Relaxed structures: I-42d CuAlSe2(110) on Im-3 IrP3(110)

1 cell of CuAlSe2(110) on 1 of IrP3(110), with [1-1-1] along [1-1-1]; the film is strained by +3.0% and +1.7% in the plane and −1.8% along its normal. The learned potential PET-MAD placed the film on the substrate, for up to three pairs of terminations. DFT then relaxed up to 6 Å on each side of the interface, with the rest of the substrate held and the rest of the film rigid, and the same atoms of each slab alone.

The interface (12 Al, 12 Cu, 16 Ir, 48 P and 24 Se atoms), relaxed in r2SCAN+rVV10:
112
Lattice="6.9451 0 0 -2.315 6.5479 0 0 0 60.48" pbc="T T F"
Ir 3.526 0.059 7.795
P 2.428 1.898 8.334
P 4.025 3.401 8.408
P 0.107 4.897 8.727
P 4.697 0.246 9.611
P 5.781 2.177 9.603
Ir 1.156 1.664 10.321
P -1.263 5.834 10.264
P 1.376 3.976 10.4
Ir 3.528 4.891 10.362
P 3.256 1.212 11.218
P 4.554 3.036 11.27
P 0.049 4.879 11.958
P 0.033 1.418 12.387
P 3.316 6.042 12.389
Ir 3.473 0 13.199
Ir -1.157 3.274 13.199
P 1.318 0.499 13.987
P 4.599 5.139 13.987
P 4.599 1.659 14.419
P 0.031 3.523 15.208
P 1.318 5.344 15.208
Ir 1.157 1.637 16.034
P 3.312 2.569 15.996
Ir 3.473 4.911 16.034
P 5.949 0.705 16.072
P -1.318 4.478 16.86
P -0.031 6.298 16.86
P 4.661 1.615 17.649
P 0.997 2.775 18.081
P 2.346 4.683 18.081
Ir 3.473 0 18.869
Ir -1.157 3.274 18.869
P 2.284 1.865 19.658
P 3.633 3.773 19.658
P -0.031 4.933 20.09
P 4.661 0.249 20.878
P 5.949 2.07 20.878
Ir 1.157 1.637 21.705
P 1.318 3.979 21.742
Ir 3.473 4.911 21.705
P -1.318 5.843 21.667
P 3.312 1.204 22.531
P 4.599 3.025 22.531
P 0.031 4.889 23.319
P 0.031 1.409 23.751
P 3.312 6.049 23.751
Ir -1.156 3.268 24.537
Ir 1.157 6.545 24.542
P 1.313 0.489 25.341
P 4.586 5.132 25.345
P 4.599 1.649 25.772
P 0.064 3.488 26.517
P 1.332 5.329 26.556
P 3.312 2.564 27.348
Ir 1.171 1.613 27.39
Ir 3.464 4.906 27.4
P 5.925 0.715 27.457
P -1.283 4.468 28.081
P -0.018 6.272 28.165
P 4.662 1.73 28.951
P 1.025 2.693 29.468
P 2.432 4.577 29.559
Ir -1.017 3.444 30.041
Al 0.38 5.399 30.561
Se 1.893 1.286 31.228
Cu 4.168 1.902 31.195
Se 4.035 4.515 31.183
Se 0.916 4.849 33.041
Se 5.551 1.417 33.094
Al 0.828 2.454 33.097
Cu 3.18 5.505 33.237
Se 2.037 1.504 34.976
Al 4.33 2.275 35.008
Cu -0.237 5.622 34.995
Se 4.451 4.695 35.062
Se 5.526 1.44 36.935
Cu 0.869 2.296 36.936
Se 0.913 4.739 36.942
Al 3.197 5.559 36.937
Se 2.052 1.439 38.877
Cu 4.341 2.292 38.87
Se 4.384 4.737 38.87
Al -0.276 5.559 38.873
Se 5.543 1.465 40.812
Al 0.882 2.285 40.807
Se 0.896 4.713 40.806
Cu 3.184 5.569 40.806
Se 2.069 1.463 42.74
Al 4.354 2.285 42.744
Se 4.367 4.713 42.747
Cu -0.289 5.566 42.74
Se 5.526 1.44 44.676
Cu 0.869 2.296 44.676
Se 0.913 4.739 44.682
Al 3.197 5.559 44.677
Se 2.052 1.439 46.617
Cu 4.341 2.292 46.61
Se 4.384 4.737 46.61
Al -0.276 5.559 46.614
Se 5.543 1.466 48.528
Se 0.938 4.678 48.514
Al 0.892 2.243 48.565
Cu 3.218 5.573 48.668
Se 2.121 1.405 50.45
Al 4.368 2.332 50.477
Se 4.534 4.738 50.519
Cu 0.107 5.464 50.647
Al 2.715 5.725 51.693
Cu 0.587 2.602 51.803
Se 5.481 1.427 52.365
Se 0.932 4.714 52.738

The strained slab of I-42d CuAlSe2(110) alone (12 Al, 12 Cu and 24 Se atoms), relaxed in r2SCAN+rVV10:
48
Lattice="6.9451 0 0 -2.315 6.5479 0 0 0 35.84" pbc="T T F"
Se 4.273 4.539 6.952
Se 1.875 1.251 7.308
Cu 3.919 2.418 7.867
Al -0.893 5.554 8.014
Cu 3.461 5.32 9.032
Se 5.468 1.248 9.238
Al 0.777 2.162 9.204
Se 0.942 4.57 9.168
Cu -0.37 5.4 11.022
Al 4.236 2.08 11.131
Se 1.94 1.299 11.158
Se 4.28 4.515 11.17
Se 5.399 1.275 13.075
Cu 0.742 2.131 13.075
Se 0.786 4.574 13.081
Al 3.07 5.394 13.076
Se 1.925 1.275 15.016
Cu 4.214 2.127 15.009
Se 4.257 4.572 15.009
Al -0.403 5.394 15.013
Al 0.755 2.12 16.947
Se 0.769 4.549 16.945
Cu 3.057 5.405 16.945
Se 5.416 1.3 16.951
Se 1.942 1.298 18.879
Al 4.227 2.12 18.883
Se 4.24 4.548 18.886
Cu -0.416 5.401 18.88
Se 5.399 1.275 20.815
Cu 0.742 2.131 20.815
Se 0.786 4.574 20.821
Al 3.07 5.394 20.817
Cu 4.214 2.127 22.75
Se 4.257 4.572 22.749
Se 1.925 1.275 22.756
Al -0.403 5.394 22.753
Se 5.416 1.302 24.667
Al 0.765 2.079 24.704
Se 0.811 4.513 24.654
Cu 3.091 5.409 24.807
Se 1.994 1.24 26.589
Al 4.241 2.167 26.616
Se 4.407 4.573 26.658
Cu -0.02 5.299 26.786
Al 2.588 5.56 27.832
Cu 0.46 2.438 27.942
Se 5.354 1.263 28.504
Se 0.805 4.549 28.877
